Relaxed surfaces of FeNiSbAs (Pmn21)

Miller indices refer to the conventional cell with roughly a = 3.7 Å, b = 6.5 Å, c = 5.3 Å. A slab's termination, or an adsorbate's site, needn't be the most stable one. Unless it was free, the lattice is the bulk crystal's, which may come from another functional.

A (010) slab (4 As, 4 Fe, 4 Ni and 4 Sb atoms, net moment 9.6 μB), relaxed in r2SCAN:
16
Lattice="3.6331 0 0 0 5.3147 0 0 0 26.4752" pbc="T T F"
Sb 1.817 1.642 7.09
Fe 0 0.064 8.342
Ni 0 2.641 8.701
As 1.817 3.998 9.34
As 0 1.208 10.534
Fe 1.817 2.607 11.378
Ni 1.817 5.292 11.463
Sb 0 3.964 12.73
Sb 1.817 1.307 13.745
Ni 0 2.635 15.012
Fe 0 5.264 15.097
As 1.817 3.865 15.941
As 0 1.34 17.135
Ni 1.817 5.298 17.774
Fe 1.817 2.721 18.133
Sb 0 4.299 19.385

A (021) slab (8 As, 8 Fe, 8 Ni and 8 Sb atoms, net moment 18.8 μB), relaxed in r2SCAN with the first 14 atoms held:
32
Lattice="3.6331 0 0 0 12.5091 0 0 0 25.1716" pbc="T T F"
As 0 0.862 10.889
Sb 1.817 7.162 10.904
Ni 1.817 11.775 11.01
Fe 0 5.301 11.279
As 1.817 3.657 11.426
Sb 0 9.945 11.46
Fe 1.817 1.461 12.428
Ni 0 7.572 12.744
As 0 5.378 13.691
Sb 1.817 11.678 13.706
Ni 1.817 3.782 13.812
Fe 0 9.817 14.081
As 1.817 8.173 14.228
Sb 0 1.952 14.262
Sb 1.817 2.702 7.986
As 0 8.691 7.983
As 1.817 11.9 8.076
Ni 1.817 7.202 8.41
Fe 0 0.868 8.539
Sb 0 5.428 8.6
Ni 0 10.858 8.939
Fe 1.817 9.408 9.588
Ni 0 3.112 9.904
Fe 1.817 5.806 15.341
Ni 0 12.091 15.459
Fe 1.817 10.209 15.893
Sb 1.817 3.468 16.612
Ni 1.817 7.907 16.573
Fe 0 1.583 16.861
As 1.817 12.436 17.056
As 0 9.285 17.265
Sb 0 6.317 17.384

A (110) slab (8 As, 8 Fe, 8 Ni and 8 Sb atoms, net moment 18.8 μB), relaxed in r2SCAN with the first 12 atoms held:
32
Lattice="5.3147 0 0 0 7.5294 0 0 0 25.9085" pbc="T T F"
Ni 0.038 0.396 11.269
Fe 2.65 0.438 11.292
Fe 5.307 4.462 11.435
Ni 2.695 4.504 11.458
Sb 1.377 2.447 12.399
As 1.33 6.222 12.404
Sb 4.034 0.7 13.51
As 3.988 4.454 13.504
Ni 0.038 6.172 14.451
Fe 2.65 6.214 14.474
Fe 5.307 2.709 14.617
Ni 2.695 2.751 14.64
Sb 3.904 4.28 7.026
As 4.132 0.502 7.066
Fe 2.723 2.103 8.106
Ni 5.307 2.294 8.207
Fe 5.241 6.242 8.24
Ni 2.758 6.439 8.358
Sb 1.453 4.266 9.036
As 1.245 0.517 9.168
Sb 4.025 2.471 10.368
As 3.993 6.206 10.365
Sb 1.367 0.675 15.541
As 1.335 4.47 15.544
As 3.903 2.63 16.74
Sb 4.11 6.411 16.873
Ni 0.101 4.237 17.55
Ni 2.65 0.853 17.701
Fe 2.584 4.435 17.668
Fe 0.066 1.044 17.803
As 1.475 2.645 18.843
Sb 1.246 6.396 18.882

A (121) slab (10 As, 10 Fe, 10 Ni and 10 Sb atoms, net moment 23.2 μB), relaxed in r2SCAN with the first 16 atoms held:
40
Lattice="6.4378 0 0 -2.3372 8.9149 0 0 0 26.2706" pbc="T T F"
As 3.148 6.768 11.269
Fe -1.175 8.01 11.378
Fe -0.006 3.772 11.578
Sb 3.33 0.54 11.721
Sb 0.111 1.275 12.39
Ni 1.056 6.948 12.474
Ni 2.225 2.78 12.738
As 4.317 3.997 12.803
As 1.098 4.75 13.488
Fe 3.213 5.992 13.597
Fe 4.381 1.753 13.796
Sb -1.057 7.436 13.94
Sb 2.162 8.172 14.609
Ni -0.994 4.93 14.693
Ni 0.175 0.762 14.957
As 2.267 1.979 15.022
Sb 4.904 5.295 7.74
As 2.077 8.065 8.165
Ni 0.012 7.188 8.677
As 1.056 0.22 8.929
Fe 3.987 7.126 9.117
Fe 3.238 0.98 9.178
Fe 2.073 5.738 9.204
Sb 5.345 2.695 9.322
Sb 2.211 3.26 10.02
Ni 5.464 0.255 10.3
Ni 4.289 4.814 10.476
As -0.033 5.987 10.613
As 5.355 2.777 15.672
Fe 1.112 3.917 15.865
Fe -0.012 8.602 16.048
Sb 3.302 5.418 16.335
Ni 3.361 2.939 16.941
Sb 0.042 6.061 17.037
Ni 2.138 7.657 17.04
As -2.227 8.645 17.215
Ni 1.455 1.526 17.317
Fe 5.58 2.039 17.907
As 3.521 0.749 18.035
Sb 1.24 3.629 18.584
